Relaxed surfaces of TiSiO4 (Cmcm)

Miller indices refer to the conventional cell with roughly a = 5.2 Å, b = 7.9 Å, c = 6.2 Å. A slab's termination, or an adsorbate's site, needn't be the most stable one. Unless it was free, the lattice is the bulk crystal's, which may come from another functional.

A (112) slab (40 O, 10 Si and 10 Ti atoms), relaxed in r2SCAN with the first 18 atoms held:
60
Lattice="4.774 0 0 -1.1627 10.7979 0 0 0 26.437" pbc="T T F"
O 1.253 9.066 11.251
O 3.858 3.467 11.391
O 0.281 6.485 11.471
O 1.525 4.259 12.427
O 2.722 7.276 12.507
O 0.553 1.677 12.647
Si -0.498 6.805 12.838
O 3.33 9.943 12.833
Ti 0 3.563 13.218
Ti 1.806 8.962 13.218
Si 0.498 0.321 13.599
O 0.281 7.981 13.604
O -0.553 5.448 13.79
O 0.89 10.648 13.93
O 3.249 2.867 14.01
O 4.493 0.641 14.966
O 0.916 3.658 15.046
O 2.358 8.858 15.186
O 0.251 1.368 6.956
O 3.222 3.583 7.185
Si -0.207 2.789 7.648
O 3.3 6.437 7.588
O -0.627 9.087 7.662
O 0.786 4.075 7.766
Ti 2.376 4.911 8.07
Ti 3.615 10.737 8.201
Si -0.716 7.622 8.439
O 1.981 10.261 8.817
O 0.796 7.171 8.877
O 4.098 2.082 9.041
O 3.238 7.866 9.803
O 0.913 0.098 9.897
O 2.412 5.162 9.981
O 1.517 2.737 10.287
Si 1.292 10.418 10.297
Ti 1.682 7.21 10.532
Ti -0.056 1.802 10.741
O 3.229 0.746 11.114
Si 2.296 3.892 11.062
O 1.545 6.38 15.323
Si 2.478 3.233 15.375
Ti 0.056 5.324 15.696
Ti 1.929 10.714 15.905
O 3.257 4.389 16.15
Si 2.319 7.506 16.14
O 2.362 1.964 16.456
O 3.861 7.028 16.54
O 0.373 10.058 16.634
O 0.676 5.044 17.396
O 1.63 7.663 17.62
O 2.816 10.752 17.56
Si -0.446 10.302 17.998
Ti -0.004 7.187 18.236
Ti 2.398 2.215 18.367
O 3.988 3.05 18.671
O 1.474 0.688 18.849
Si 0.207 4.337 18.789
O -0.536 8.837 18.775
O 1.552 3.543 19.252
O -0.251 5.758 19.481

A (112) slab (40 O, 10 Si and 10 Ti atoms), relaxed in r2SCAN with the first 26 atoms held:
60
Lattice="4.774 0 0 -1.1627 10.7979 0 0 0 28.3488" pbc="T T F"
Ti 1.806 3.618 11.636
Ti 3.611 9.017 11.636
Si 2.303 0.376 12.016
O 2.087 8.036 12.021
O 1.253 5.503 12.207
O 2.695 10.702 12.347
O 0.281 2.922 12.427
O 1.525 0.696 13.383
O 2.722 3.713 13.463
O -0.61 8.912 13.603
Si 4.276 3.242 13.794
O 3.33 6.38 13.789
Ti 0 0 14.174
Ti 1.806 5.399 14.174
O 0.281 4.418 14.56
Si -0.665 7.556 14.555
O 4.221 1.886 14.746
O 0.89 7.085 14.886
O 2.087 10.102 14.966
O 3.33 7.876 15.922
O 0.916 0.096 16.002
O 2.358 5.295 16.142
O 1.525 2.762 16.328
Si 1.308 10.422 16.332
Ti 0 1.781 16.713
Ti 1.806 7.18 16.713
O -0.878 8.628 7.884
O 3.265 0.075 8.161
O 3.381 2.902 8.601
Si 3.447 10.055 8.581
O 0.837 0.535 8.716
O -0.552 5.532 8.665
Ti 2.411 1.403 9.048
Ti 3.652 7.185 9.131
Si 4.155 4.07 9.473
O 2.03 6.694 9.768
O 0.875 3.614 9.921
O 2.972 9.315 9.96
O 3.29 4.324 10.815
O -0.209 7.346 10.839
O 2.457 1.655 10.973
Si 1.335 6.859 11.243
O 0.363 10.029 11.215
O 3.248 0.769 17.133
Si 2.277 3.939 17.106
O 1.154 9.142 17.376
O 3.82 3.452 17.51
O 0.322 6.474 17.534
O 0.64 1.482 18.389
O 2.736 7.184 18.428
O 1.581 4.104 18.581
Si -0.543 6.728 18.876
Ti -0.041 3.613 19.218
Ti 1.2 9.395 19.301
O 2.774 10.263 19.632
O 4.164 5.266 19.683
O 0.23 7.896 19.748
Si 0.164 0.743 19.768
O 0.346 10.723 20.188
O 4.49 2.17 20.464
